Relaxed surfaces of SbPd4As3 (P-6m2)

Miller indices refer to the conventional cell with roughly a = 3.8 Å, c = 10.9 Å. A slab's termination, or an adsorbate's site, needn't be the most stable one. Unless it was free, the lattice is the bulk crystal's, which may come from another functional.

A (10-11) slab (24 As, 32 Pd and 8 Sb atoms), relaxed in PBEsol with the first 22 atoms held:
64
Lattice="7.6902 0 0 1.9226 11.6563 0 0 0 27.0447" pbc="T T F"
Sb 3.845 9.437 11.818
Sb 7.69 9.437 11.818
Pd 3.845 2.139 11.959
Pd 7.69 2.139 11.959
As 1.923 6.35 12.057
As 5.768 6.35 12.057
Pd 3.845 4.761 12.741
Pd 7.69 4.761 12.741
As 1.923 3.133 13.414
As 5.768 3.133 13.414
Pd 3.845 7.382 13.522
Pd 7.69 7.382 13.522
As 3.845 0.232 13.708
As 7.69 0.232 13.708
Pd 3.845 10.223 14.369
Pd 7.69 10.223 14.369
Sb 1.923 8.485 15.01
Sb 5.768 8.485 15.01
Pd 1.923 1.187 15.151
Pd 5.768 1.187 15.151
As 3.845 5.399 15.248
As 7.69 5.399 15.248
As 3.754 1.584 7.438
As 7.474 2.458 7.653
Sb 2.083 9.958 7.985
Pd 6.11 0.424 8.242
Pd 1.308 0.592 8.215
Sb 5.437 10.687 8.457
As 7.559 7.166 8.732
As 3.772 6.612 8.843
Pd 5.24 2.944 8.896
Pd 2.32 3.008 8.934
Pd 7.572 9.498 9.249
Pd 6.133 5.466 9.736
Pd 1.459 5.574 9.681
As 7.691 3.588 9.927
Pd 5.324 8.082 10.091
Pd 2.292 8.171 10.083
As 3.798 4.422 10.25
As 1.94 1.052 10.575
As 5.756 1.141 10.604
Pd 1.895 11.047 10.753
Pd 5.786 11.113 11.154
Pd 1.904 3.889 15.831
Pd 5.801 3.949 16.041
As 7.699 2.205 16.444
As 3.847 2.29 16.461
Pd 2.145 6.603 16.868
Pd 5.251 6.698 16.888
As 3.828 10.593 16.871
As 7.647 11.306 17.183
Pd 6.069 9.376 17.525
Pd 9.193 9.398 17.482
Pd 3.404 0.399 18.136
Pd 0.454 0.388 18.195
Sb 7.623 7.31 18.193
As 1.908 4.131 18.342
As 5.888 4.798 18.497
Sb 3.724 8.184 18.566
Pd 4.327 2.879 18.845
Pd 7.331 2.907 18.85
Pd 3.686 5.591 18.999
As 5.818 0.935 19.387
As 1.971 1.861 19.591

A (10-11) slab (12 As, 16 Pd and 4 Sb atoms), relaxed in PBEsol with the first 12 atoms held:
32
Lattice="3.8451 0 0 1.9226 11.6563 0 0 0 26.8594" pbc="T T F"
Sb 3.845 9.437 11.633
Pd 3.845 2.139 11.774
As 1.923 6.35 11.871
Pd 3.845 4.761 12.556
As 1.923 3.133 13.229
Pd 3.845 7.382 13.337
As 3.845 0.232 13.522
Pd 3.845 10.223 14.184
Sb 1.923 8.485 14.824
Pd 1.923 1.187 14.965
As 3.845 5.399 15.062
Pd 1.923 3.81 15.747
As 3.845 1.571 7.474
Sb 1.923 9.956 8.061
Pd 1.923 0.154 8.364
Pd 1.923 2.863 8.71
As 3.845 7.135 8.793
Pd 1.923 5.534 9.529
As 3.845 3.961 9.923
Pd 1.923 8.215 10.152
As 1.923 1.15 10.537
Pd 1.923 11.087 10.581
As 3.845 2.249 16.327
As 3.845 10.96 16.697
Pd 1.923 6.544 16.792
Pd 1.923 9.398 17.248
Pd 3.845 0.335 17.951
As 1.923 4.253 18.199
Sb 3.845 7.982 18.304
Pd 3.845 5.518 18.818
Pd 3.845 2.787 18.853
As 1.923 1.151 19.394

A (11-21) slab (36 As, 48 Pd and 12 Sb atoms), relaxed in PBEsol with the first 34 atoms held:
96
Lattice="6.6599 0 0 0 22.6695 0 0 0 25.6482" pbc="T T F"
Sb 5.55 10.683 10.929
Sb 2.22 22.017 10.929
Pd 0 0.809 11.181
Pd 3.33 12.143 11.181
As 4.44 2.196 11.42
As 1.11 13.53 11.42
Pd 0 3.504 11.645
Pd 3.33 14.838 11.645
As 2.22 4.852 11.877
As 5.55 16.187 11.877
Pd 0 6.201 12.109
Pd 3.33 17.535 12.109
As 4.44 7.509 12.334
As 1.11 18.843 12.334
Pd 0 8.895 12.573
Pd 3.33 20.23 12.573
Sb 2.22 10.356 12.824
Sb 5.55 21.691 12.824
Pd 3.33 0.483 13.076
Pd 0 11.817 13.076
As 1.11 1.87 13.314
As 4.44 13.204 13.314
Pd 3.33 3.178 13.539
Pd 0 14.512 13.539
As 5.55 4.526 13.771
As 2.22 15.861 13.771
Pd 3.33 5.875 14.004
Pd 0 17.209 14.004
As 1.11 7.182 14.229
As 4.44 18.517 14.229
Pd 3.33 8.569 14.467
Pd 0 19.904 14.467
Sb 5.55 10.03 14.719
Sb 2.22 21.365 14.719
Sb 2.07 0.088 7.32
As 4.699 2.998 7.868
As 1.273 14.458 7.908
Pd 6.363 1.193 8.029
Pd 2.84 12.672 8.097
As 1.945 5.746 8.275
Sb 2.34 10.242 8.424
As 5.152 17.105 8.352
As 0.94 19.536 8.426
Pd 0.364 3.895 8.507
Sb 5.558 21.502 8.458
As 4.495 8.312 8.571
Pd 3.604 15.261 8.594
Pd 3.027 20.759 8.781
Pd 6.326 6.604 8.904
Pd 2.891 17.986 9.023
Pd 0.023 9.333 9.054
Pd 3.82 0.973 9.225
Pd 0.409 12.3 9.312
As 4.736 13.188 9.353
As 1.443 1.945 9.484
Pd 3.005 3.799 9.673
Pd 6.231 15.088 9.703
As 5.312 4.742 10.02
Pd 3.556 6.515 10.109
As 1.878 16.101 10.099
Pd 0.068 17.845 10.201
As 1.245 7.694 10.479
As 4.46 19.217 10.471
Pd 3.344 9.223 10.71
Pd 0.042 20.563 10.683
Pd 0.014 0.155 14.938
Pd 3.372 11.485 14.965
As 4.575 1.685 15.169
As 1.13 12.83 15.177
Pd 3.398 14.203 15.447
Pd 0.226 2.863 15.54
As 5.208 15.947 15.549
As 1.982 4.636 15.628
Pd 2.901 16.959 15.945
Pd 6.335 5.579 15.975
As 4.773 7.433 16.164
As 1.406 18.86 16.295
Pd 3.739 19.748 16.337
Pd 0.49 8.405 16.423
Pd 3.352 0.046 16.594
Pd 6.221 14.062 16.625
Pd 2.996 2.774 16.744
Pd 6.357 11.288 16.867
As 1.165 1.067 17.077
Pd 3.694 5.483 17.141
Pd 0.274 16.786 17.054
Sb 2.228 10.546 17.191
As 4.27 12.512 17.222
Sb 5.67 21.806 17.224
As 1.822 14.943 17.296
As 5.275 3.632 17.373
Pd 3.033 8.185 17.62
Pd 6.17 19.376 17.552
As 4.603 17.589 17.74
As 1.369 6.38 17.781
Sb 5.4 9.29 18.328

A (10-13) slab (30 As, 40 Pd and 10 Sb atoms), relaxed in PBEsol with the first 30 atoms held:
80
Lattice="7.6902 0 0 1.9226 14.9859 0 0 0 26.6908" pbc="T T F"
As 3.845 1.203 11.362
As 7.69 1.203 11.362
Pd 1.923 2.963 11.446
Pd 5.768 2.963 11.446
As 3.845 4.693 11.504
As 7.69 4.693 11.504
Pd 1.923 13.69 12.104
Pd 5.768 13.69 12.104
Sb 1.923 7.587 12.603
Sb 5.768 7.587 12.603
Pd 3.845 9.431 12.764
Pd 7.69 9.431 12.764
As 1.923 11.22 12.874
As 5.768 11.22 12.874
Pd 1.923 5.002 13.269
Pd 5.768 5.002 13.269
As 3.845 13.97 13.844
As 7.69 13.97 13.844
Pd 3.845 0.744 13.929
Pd 7.69 0.744 13.929
As 1.923 2.473 13.986
As 5.768 2.473 13.986
Pd 3.845 11.47 14.586
Pd 7.69 11.47 14.586
Sb 3.845 5.367 15.085
Sb 7.69 5.367 15.085
Pd 1.923 7.212 15.246
Pd 5.768 7.212 15.246
As 3.845 9.001 15.356
As 7.69 9.001 15.356
Sb 1.927 11.528 7.335
Sb 5.781 11.604 7.333
As 1.94 14.914 7.57
As 5.772 14.904 7.661
Pd 7.738 13.377 8.14
Pd 3.816 13.359 8.152
Pd 7.69 2.164 8.462
Pd 1.914 9.195 8.796
Pd 5.782 9.212 8.786
As 2.027 3.414 8.928
As 5.658 3.404 8.921
As 1.912 6.751 8.863
As 5.777 6.765 8.869
Pd 7.683 4.985 9.103
Pd 3.849 5.112 9.061
Pd 5.379 0.945 9.372
Pd 2.317 0.951 9.358
Pd 1.927 11.96 9.928
Pd 5.77 11.96 9.935
Sb 3.849 10.133 10.241
Sb 7.692 10.137 10.264
Pd 7.694 7.405 10.527
As 3.85 13.706 10.53
As 7.687 13.694 10.526
Pd 3.842 7.433 10.572
Pd 3.822 2.748 16.076
Pd 7.701 2.747 16.059
As 1.918 11.577 16.145
As 5.77 11.6 16.145
As 3.84 0.148 16.316
As 7.686 0.175 16.351
Pd 7.699 13.378 16.526
Pd 3.828 13.366 16.568
Pd 1.476 9.37 17.349
Pd 6.184 9.379 17.323
Pd 5.747 0.849 17.705
Pd 1.932 0.871 17.691
Pd 7.672 5.226 17.694
Pd 3.847 5.37 17.662
As 1.802 6.923 17.82
As 5.875 6.938 17.828
Sb 1.947 3.442 17.98
Sb 5.728 3.421 17.954
Pd 3.835 8.233 18.111
Pd 1.949 12.023 18.481
Pd 5.702 12.015 18.487
As 7.671 10.493 19.02
As 7.671 13.574 18.994
As 3.83 13.671 19.013
As 3.819 10.456 19.07

A (11-22) slab (18 As, 24 Pd and 6 Sb atoms), relaxed in PBEsol with the first 18 atoms held:
48
Lattice="6.6599 0 0 0 11.8138 0 0 0 26.0401" pbc="T T F"
As 4.44 1.481 11.234
As 1.11 7.204 11.171
Pd 3.33 8.535 11.629
Pd 0 2.736 11.666
As 2.22 4.03 12.111
Sb 5.55 9.937 12.111
Pd 0 5.323 12.556
Pd 3.33 11.338 12.594
As 4.44 6.578 12.988
As 1.11 0.855 13.052
Pd 0 7.909 13.446
Pd 3.33 2.11 13.484
As 5.55 3.404 13.929
Sb 2.22 9.311 13.929
Pd 3.33 4.698 14.374
Pd 0 10.712 14.411
As 1.11 5.953 14.806
As 4.44 0.229 14.87
Pd 6.152 1.234 7.767
As 4.627 3.068 7.873
Sb 5.351 10.673 8.271
Pd 0.305 3.759 8.635
As 1.877 5.617 8.771
Pd 3.71 0.778 8.992
As 1.323 1.601 9.197
As 4.426 8.034 9.394
Pd 6.225 6.337 9.468
Pd 2.923 3.382 9.761
Pd 0.06 9.095 9.919
Sb 2.321 10.578 10.156
As 5.264 4.274 10.302
Pd 6.556 0.099 10.649
Pd 3.465 5.944 10.717
Pd 0.136 1.49 15.323
Pd 3.226 7.335 15.391
As 1.934 3.159 15.738
Sb 5.651 8.669 15.884
Pd 3.39 10.152 16.122
Pd 6.253 4.051 16.279
Pd 2.895 1.096 16.572
As 1.096 11.213 16.646
As 4.653 5.833 16.843
Pd 0.38 6.656 17.048
As 5.207 1.817 17.269
Pd 3.635 3.674 17.405
Sb 2.021 8.575 17.769
As 1.297 4.365 18.167
Pd 2.822 6.199 18.274
